Relaxed structures from a DFT study of SiH2 adsorbed on Ni/Si-terminated NiSi(111)

They can include metastable forms and reference structures, such as a clean host or a free molecule. Learned potentials proposed many of the starting structures, and made any amorphous part.

A slab (H2Ni42Si49), relaxed in rev-vdW-DF2 with the first 51 atoms held:
93
Lattice="12.2077 0 0 -3.6401 9.4845 0 0 0 25" pbc="T T F"
Si 10.925 0.632 6
Si 5.643 3.794 6
Si 0.36 6.955 6
Ni 10.224 2.833 6.214
Ni 4.942 5.995 6.214
Ni -0.341 9.156 6.214
Si 5.426 0.475 6.349
Si 0.144 3.637 6.349
Si 7.069 6.798 6.349
Si 1.746 1.488 6.425
Si 8.671 4.65 6.425
Si 3.389 7.811 6.425
Ni 3.874 2.291 6.56
Ni -1.409 5.453 6.56
Ni 5.516 8.614 6.56
Si 8.455 1.331 6.774
Si 3.172 4.492 6.774
Si -2.11 7.654 6.774
Ni 6.365 2.25 7.511
Ni 1.083 5.412 7.511
Ni 8.008 8.573 7.511
Ni -0.119 1.743 7.78
Ni 6.806 4.905 7.78
Ni 1.523 8.066 7.78
Si 9.998 2.662 8.517
Si 4.716 5.824 8.517
Si -0.567 8.985 8.517
Ni 2.372 1.702 8.731
Ni 9.297 4.863 8.731
Ni 4.015 8.025 8.731
Si 6.102 0.357 8.942
Si 4.499 2.505 8.866
Si 0.82 3.518 8.942
Si -0.783 5.667 8.866
Si 7.745 6.68 8.942
Si 6.142 8.828 8.866
Ni 8.229 1.16 9.077
Ni 2.947 4.321 9.077
Ni -2.336 7.483 9.077
Si 0.603 0.2 9.291
Si 7.528 3.361 9.291
Si 2.246 6.522 9.291
Ni 10.721 1.119 10.028
Ni 5.438 4.28 10.028
Ni 0.156 7.441 10.028
Ni 4.236 0.612 10.296
Ni -1.046 3.773 10.296
Ni 5.879 6.934 10.296
Si 2.147 1.531 11.033
Si 9.072 4.692 11.033
Si 3.789 7.854 11.033
Ni 6.716 0.567 11.235
Ni 8.378 6.883 11.211
Ni 1.429 3.724 11.261
Si 8.846 1.335 11.395
Si 3.574 4.496 11.417
Si -1.697 7.682 11.412
Si 5.185 2.37 11.509
Si -0.112 5.539 11.472
Si 6.823 8.686 11.471
Ni 0.385 0.006 11.571
Ni 7.324 3.199 11.616
Ni 2.019 6.329 11.585
Si -0.309 2.221 11.779
Si 6.602 5.402 11.79
Si 1.327 8.552 11.794
Ni 9.766 3.107 12.522
Ni 4.468 6.29 12.539
Ni -0.789 9.473 12.553
Ni -2.001 5.78 12.811
Ni 4.934 8.901 12.826
Ni 3.294 2.615 12.877
Si 6.586 0.298 13.636
Si 8.201 6.617 13.599
Ni 5.777 2.535 13.748
Si 1.23 3.443 13.669
Ni 0.413 5.665 13.715
Ni 7.374 8.834 13.696
Si 0.937 0.03 13.933
Si 2.556 6.34 13.94
Si 9.494 1.191 13.952
Ni -0.51 1.851 13.955
Si 4.215 4.396 14.048
Ni 6.406 5.029 13.961
Si -1.06 7.553 14.012
Ni 1.152 8.186 13.985
Si 7.935 3.243 14.12
Si 4.236 0.918 14.232
Si 5.841 7.223 14.227
Si -1.194 4.093 14.264
Si 9.336 3.993 15.931
H 9.008 5.322 16.548
H 9.475 2.982 17.031

A slab (H2Ni42Si49), relaxed in rev-vdW-DF2 with the first 51 atoms held:
93
Lattice="12.2077 0 0 -3.6401 9.4845 0 0 0 25" pbc="T T F"
Si 10.925 0.632 6
Si 5.643 3.794 6
Si 0.36 6.955 6
Ni 10.224 2.833 6.214
Ni 4.942 5.995 6.214
Ni -0.341 9.156 6.214
Si 5.426 0.475 6.349
Si 0.144 3.637 6.349
Si 7.069 6.798 6.349
Si 1.746 1.488 6.425
Si 8.671 4.65 6.425
Si 3.389 7.811 6.425
Ni 3.874 2.291 6.56
Ni -1.409 5.453 6.56
Ni 5.516 8.614 6.56
Si 8.455 1.331 6.774
Si 3.172 4.492 6.774
Si -2.11 7.654 6.774
Ni 6.365 2.25 7.511
Ni 1.083 5.412 7.511
Ni 8.008 8.573 7.511
Ni -0.119 1.743 7.78
Ni 6.806 4.905 7.78
Ni 1.523 8.066 7.78
Si 9.998 2.662 8.517
Si 4.716 5.824 8.517
Si -0.567 8.985 8.517
Ni 2.372 1.702 8.731
Ni 9.297 4.863 8.731
Ni 4.015 8.025 8.731
Si 6.102 0.357 8.942
Si 4.499 2.505 8.866
Si 0.82 3.518 8.942
Si -0.783 5.667 8.866
Si 7.745 6.68 8.942
Si 6.142 8.828 8.866
Ni 8.229 1.16 9.077
Ni 2.947 4.321 9.077
Ni -2.336 7.483 9.077
Si 0.603 0.2 9.291
Si 7.528 3.361 9.291
Si 2.246 6.522 9.291
Ni 10.721 1.119 10.028
Ni 5.438 4.28 10.028
Ni 0.156 7.441 10.028
Ni 4.236 0.612 10.296
Ni -1.046 3.773 10.296
Ni 5.879 6.934 10.296
Si 2.147 1.531 11.033
Si 9.072 4.692 11.033
Si 3.789 7.854 11.033
Ni 6.709 0.558 11.245
Ni 1.433 3.721 11.246
Ni 8.367 6.881 11.237
Si 8.853 1.334 11.419
Si 3.572 4.515 11.409
Si -1.707 7.679 11.405
Si 5.168 2.38 11.466
Si -0.126 5.532 11.457
Si 6.806 8.692 11.494
Ni 0.383 0.007 11.581
Ni 7.302 3.164 11.582
Ni 2.016 6.334 11.573
Si -0.327 2.22 11.797
Si 6.608 5.387 11.79
Si 1.313 8.549 11.808
Ni 9.764 3.131 12.537
Ni 4.49 6.299 12.531
Ni -0.797 9.463 12.571
Ni 3.28 2.634 12.825
Ni -1.994 5.772 12.865
Ni 4.91 8.94 12.869
Si 6.492 0.279 13.629
Si 1.27 3.394 13.645
Si 8.192 6.596 13.638
Ni 5.717 2.521 13.698
Ni 0.465 5.623 13.655
Ni 7.373 8.833 13.717
Si 7.854 3.188 13.939
Si 2.593 6.332 13.933
Si 0.942 0.062 13.951
Si 9.489 1.232 14.035
Ni -0.516 1.849 13.989
Si 4.225 4.399 14.025
Ni 6.429 5.016 13.98
Si -1.044 7.543 13.971
Ni 1.14 8.125 14.039
Si -1.082 4.056 14.217
Si 5.839 7.226 14.227
Si 4.108 1.026 14.288
Si 0.446 9.062 16.068
H -0.874 8.82 16.732
H 1.506 9.204 17.115

A slab (H2Ni42Si49), relaxed in rev-vdW-DF2 with the first 51 atoms held:
93
Lattice="12.2077 0 0 -3.6401 9.4845 0 0 0 25" pbc="T T F"
Si 10.925 0.632 6
Si 5.643 3.794 6
Si 0.36 6.955 6
Ni 10.224 2.833 6.214
Ni 4.942 5.995 6.214
Ni -0.341 9.156 6.214
Si 5.426 0.475 6.349
Si 0.144 3.637 6.349
Si 7.069 6.798 6.349
Si 1.746 1.488 6.425
Si 8.671 4.65 6.425
Si 3.389 7.811 6.425
Ni 3.874 2.291 6.56
Ni -1.409 5.453 6.56
Ni 5.516 8.614 6.56
Si 8.455 1.331 6.774
Si 3.172 4.492 6.774
Si -2.11 7.654 6.774
Ni 6.365 2.25 7.511
Ni 1.083 5.412 7.511
Ni 8.008 8.573 7.511
Ni -0.119 1.743 7.78
Ni 6.806 4.905 7.78
Ni 1.523 8.066 7.78
Si 9.998 2.662 8.517
Si 4.716 5.824 8.517
Si -0.567 8.985 8.517
Ni 2.372 1.702 8.731
Ni 9.297 4.863 8.731
Ni 4.015 8.025 8.731
Si 6.102 0.357 8.942
Si 4.499 2.505 8.866
Si 0.82 3.518 8.942
Si -0.783 5.667 8.866
Si 7.745 6.68 8.942
Si 6.142 8.828 8.866
Ni 8.229 1.16 9.077
Ni 2.947 4.321 9.077
Ni -2.336 7.483 9.077
Si 0.603 0.2 9.291
Si 7.528 3.361 9.291
Si 2.246 6.522 9.291
Ni 10.721 1.119 10.028
Ni 5.438 4.28 10.028
Ni 0.156 7.441 10.028
Ni 4.236 0.612 10.296
Ni -1.046 3.773 10.296
Ni 5.879 6.934 10.296
Si 2.147 1.531 11.033
Si 9.072 4.692 11.033
Si 3.789 7.854 11.033
Ni 6.731 0.561 11.211
Ni 1.455 3.725 11.207
Ni 8.363 6.874 11.24
Si 8.862 1.351 11.44
Si 3.588 4.513 11.414
Si -1.702 7.659 11.419
Si 5.185 2.362 11.484
Si -0.106 5.527 11.493
Si 6.818 8.694 11.453
Ni 0.398 0.005 11.572
Ni 7.322 3.174 11.594
Ni 2.024 6.328 11.572
Si -0.299 2.234 11.773
Si 6.578 5.395 11.789
Si 1.339 8.553 11.794
Ni -0.78 9.461 12.534
Ni 9.751 3.124 12.595
Ni 4.454 6.316 12.559
Ni 3.292 2.617 12.838
Ni 4.939 8.938 12.841
Ni -2.003 5.761 12.857
Si 6.56 0.299 13.608
Si 1.291 3.476 13.608
Si 8.169 6.556 13.636
Ni 5.748 2.567 13.695
Ni 0.426 5.699 13.726
Ni 7.425 8.81 13.664
Si 0.975 0.022 13.947
Ni -0.426 1.849 13.949
Si 2.551 6.406 13.943
Si 7.856 3.534 13.952
Si 4.15 4.407 14.038
Ni 6.299 5.126 13.981
Si -1.067 7.562 14.023
Ni 1.131 8.213 13.987
Si 9.626 1.109 14.053
Si 4.225 0.942 14.219
Si -1.055 4.052 14.24
Si 5.822 7.313 14.239
Si 8.524 2.225 15.795
H 7.433 1.577 16.588
H 9.504 2.912 16.698

A slab (H2Ni42Si49), relaxed in rev-vdW-DF2 with the first 51 atoms held:
93
Lattice="12.2077 0 0 -3.6401 9.4845 0 0 0 25" pbc="T T F"
Si 10.925 0.632 6
Si 5.643 3.794 6
Si 0.36 6.955 6
Ni 10.224 2.833 6.214
Ni 4.942 5.995 6.214
Ni -0.341 9.156 6.214
Si 5.426 0.475 6.349
Si 0.144 3.637 6.349
Si 7.069 6.798 6.349
Si 1.746 1.488 6.425
Si 8.671 4.65 6.425
Si 3.389 7.811 6.425
Ni 3.874 2.291 6.56
Ni -1.409 5.453 6.56
Ni 5.516 8.614 6.56
Si 8.455 1.331 6.774
Si 3.172 4.492 6.774
Si -2.11 7.654 6.774
Ni 6.365 2.25 7.511
Ni 1.083 5.412 7.511
Ni 8.008 8.573 7.511
Ni -0.119 1.743 7.78
Ni 6.806 4.905 7.78
Ni 1.523 8.066 7.78
Si 9.998 2.662 8.517
Si 4.716 5.824 8.517
Si -0.567 8.985 8.517
Ni 2.372 1.702 8.731
Ni 9.297 4.863 8.731
Ni 4.015 8.025 8.731
Si 6.102 0.357 8.942
Si 4.499 2.505 8.866
Si 0.82 3.518 8.942
Si -0.783 5.667 8.866
Si 7.745 6.68 8.942
Si 6.142 8.828 8.866
Ni 8.229 1.16 9.077
Ni 2.947 4.321 9.077
Ni -2.336 7.483 9.077
Si 0.603 0.2 9.291
Si 7.528 3.361 9.291
Si 2.246 6.522 9.291
Ni 10.721 1.119 10.028
Ni 5.438 4.28 10.028
Ni 0.156 7.441 10.028
Ni 4.236 0.612 10.296
Ni -1.046 3.773 10.296
Ni 5.879 6.934 10.296
Si 2.147 1.531 11.033
Si 9.072 4.692 11.033
Si 3.789 7.854 11.033
Ni 6.715 0.544 11.231
Ni 1.441 3.719 11.225
Ni 8.374 6.884 11.209
Si 8.857 1.342 11.416
Si 3.585 4.508 11.435
Si -1.694 7.649 11.43
Si 5.178 2.37 11.465
Si -0.097 5.511 11.545
Ni 2.025 6.307 11.546
Si 6.805 8.687 11.498
Ni 0.38 0 11.575
Ni 7.312 3.167 11.574
Si -0.348 2.208 11.771
Si 6.632 5.395 11.79
Si 1.289 8.542 11.8
Ni 9.766 3.147 12.548
Ni 4.494 6.298 12.581
Ni -0.825 9.467 12.56
Ni 3.292 2.62 12.811
Ni -1.948 5.759 12.915
Ni 4.906 8.941 12.872
Si 6.526 0.34 13.626
Si 1.241 3.314 13.566
Si 8.205 6.621 13.609
Ni 5.726 2.562 13.701
Si 2.622 6.867 13.713
Ni 7.334 8.854 13.729
Si 7.866 3.231 13.945
Ni 0.627 5.626 13.865
Si 0.894 0.037 13.957
Si 9.467 1.254 14.031
Ni -0.532 1.857 13.97
Ni 6.443 5.042 13.984
Ni 1.024 8.34 14.029
Si 4.253 4.382 14.083
Si -1.105 7.569 14.053
Si 4.142 1.034 14.251
Si -1.085 4.065 14.278
Si 5.849 7.228 14.284
Si 2.333 4.89 15.433
H 1.975 3.592 16.125
H 2.532 5.879 16.551
